Relaxed surfaces of BaPbSi2O6 (Cmcm)

Miller indices refer to the conventional cell with roughly a = 5.7 Å, b = 14.9 Å, c = 7.3 Å. A slab's termination, or an adsorbate's site, needn't be the most stable one. Unless it was free, the lattice is the bulk crystal's, which may come from another functional.

A (010) slab (4 Ba, 24 O, 4 Pb and 8 Si atoms), relaxed in r2SCAN:
40
Lattice="5.5268 0 0 0 7.3257 0 0 0 30.3207" pbc="T T F"
Ba 0 5.494 8.37
O 1.382 0.3 9.043
O 4.145 0.3 9.043
O 1.382 3.363 9.043
O 4.145 3.363 9.043
O 2.763 5.494 9.429
Si 2.763 3.855 9.682
Si 2.763 7.134 9.682
Pb 0 1.831 10.117
O 2.763 0.071 11.296
O 2.763 3.592 11.296
Pb 0 5.494 12.451
Si 2.763 0.229 12.914
Si 2.763 3.434 12.914
O 2.763 1.831 13.28
O 1.424 4.039 13.572
O 4.102 4.039 13.572
O 1.424 6.95 13.572
O 4.102 6.95 13.572
Ba 0 1.831 14.678
Ba 2.763 5.494 15.642
O 1.339 0.376 16.749
O 4.188 0.376 16.749
O 1.339 3.287 16.749
O 4.188 3.287 16.749
O 0 5.494 17.041
Si 0 3.892 17.406
Si 0 7.097 17.406
Pb 2.763 1.831 17.87
O 0 3.734 19.024
O 0 7.255 19.024
Pb 2.763 5.494 20.204
Si 0 0.192 20.639
Si 0 3.471 20.639
O 0 1.831 20.892
O 1.381 3.963 21.277
O 4.146 3.963 21.277
O 1.381 7.026 21.277
O 4.146 7.026 21.277
Ba 2.763 1.831 21.95

A (110) slab (4 Ba, 24 O, 4 Pb and 8 Si atoms), relaxed in r2SCAN:
40
Lattice="7.3257 0 0 0 8.2185 0 0 0 25.4359" pbc="T T F"
O 0.224 8.11 8.149
O 3.439 8.11 8.149
Pb 5.494 3.238 8.249
Ba 1.831 6.275 8.63
O 4.007 4.401 9.458
O 6.982 4.401 9.458
Si 3.94 0.225 9.593
Si 7.049 0.225 9.593
O 3.938 1.877 9.91
O 7.051 1.877 9.91
O 5.494 8.046 9.868
Si 0.212 3.315 10.534
Si 3.451 3.315 10.534
O 1.831 3.395 10.586
O 0.447 7.564 10.752
O 3.216 7.564 10.752
Ba 5.494 5.984 11.64
O 4.002 3.572 12.016
O 6.987 3.572 12.016
Pb 1.831 8.126 12.438
Pb 5.494 1.951 12.998
O 0.339 6.505 13.419
O 3.324 6.505 13.419
Ba 1.831 4.093 13.796
O 4.11 2.513 14.684
O 6.879 2.513 14.684
O 5.494 6.682 14.85
Si 3.875 6.762 14.902
Si 7.114 6.762 14.902
O 0.275 8.2 15.525
O 3.388 8.2 15.525
O 1.831 2.031 15.568
Si 0.277 1.633 15.843
Si 3.386 1.633 15.843
O 0.344 5.676 15.978
O 3.319 5.676 15.978
Ba 5.494 3.802 16.806
Pb 1.831 6.838 17.187
O 3.887 1.967 17.287
O 7.102 1.967 17.287

A (130) slab (6 Ba, 36 O, 6 Pb and 12 Si atoms), relaxed in r2SCAN:
60
Lattice="7.3257 0 0 0 11.3417 0 0 0 28.5099" pbc="T T F"
O 4.027 0.25 8.549
O 6.962 0.25 8.549
Pb 5.494 1.873 8.928
O 0.3 8.948 9.446
O 3.363 8.948 9.446
Si 3.956 10.438 9.633
Si 7.033 10.438 9.633
Ba 5.494 7.439 10.05
O 5.494 10.111 10.192
O 0.447 11.018 10.99
O 3.216 11.018 10.99
O 3.974 2.314 11.057
O 7.014 2.314 11.057
Pb 1.831 8.628 11.192
Ba 1.831 4.138 11.301
O 0.272 6.699 11.581
O 3.391 6.699 11.581
Si 0.303 1.058 11.841
Si 3.36 1.058 11.841
O 1.831 1.499 12.303
O 5.494 6.001 12.898
Si 3.883 6.222 13.042
Si 7.105 6.222 13.042
O 4.093 0.663 13.22
O 6.895 0.663 13.22
Pb 5.494 10.183 13.235
O 0.384 4.773 13.407
O 3.279 4.773 13.407
Ba 5.494 2.977 13.541
O 0 7.302 14.255
O 3.663 7.302 14.255
Ba 1.831 0.285 14.969
O 4.047 9.831 15.103
O 6.942 9.831 15.103
O 0.43 2.599 15.29
O 3.232 2.599 15.29
Pb 1.831 4.421 15.275
Si 0.22 8.382 15.468
Si 3.442 8.382 15.468
O 1.831 8.603 15.611
O 5.494 1.763 16.207
Si 3.966 2.204 16.669
Si 7.023 2.204 16.669
O 3.935 7.905 16.929
O 7.054 7.905 16.929
Ba 5.494 10.466 17.209
Pb 5.494 5.976 17.318
O 0.311 0.948 17.453
O 3.351 0.948 17.453
O 4.11 3.586 17.52
O 6.879 3.586 17.52
O 1.831 4.493 18.318
Ba 1.831 7.165 18.46
Si 0.293 4.165 18.876
Si 3.37 4.165 18.876
O 3.963 5.655 19.064
O 7.026 5.655 19.064
Pb 1.831 1.389 19.582
O 0.364 3.012 19.961
O 3.299 3.012 19.961
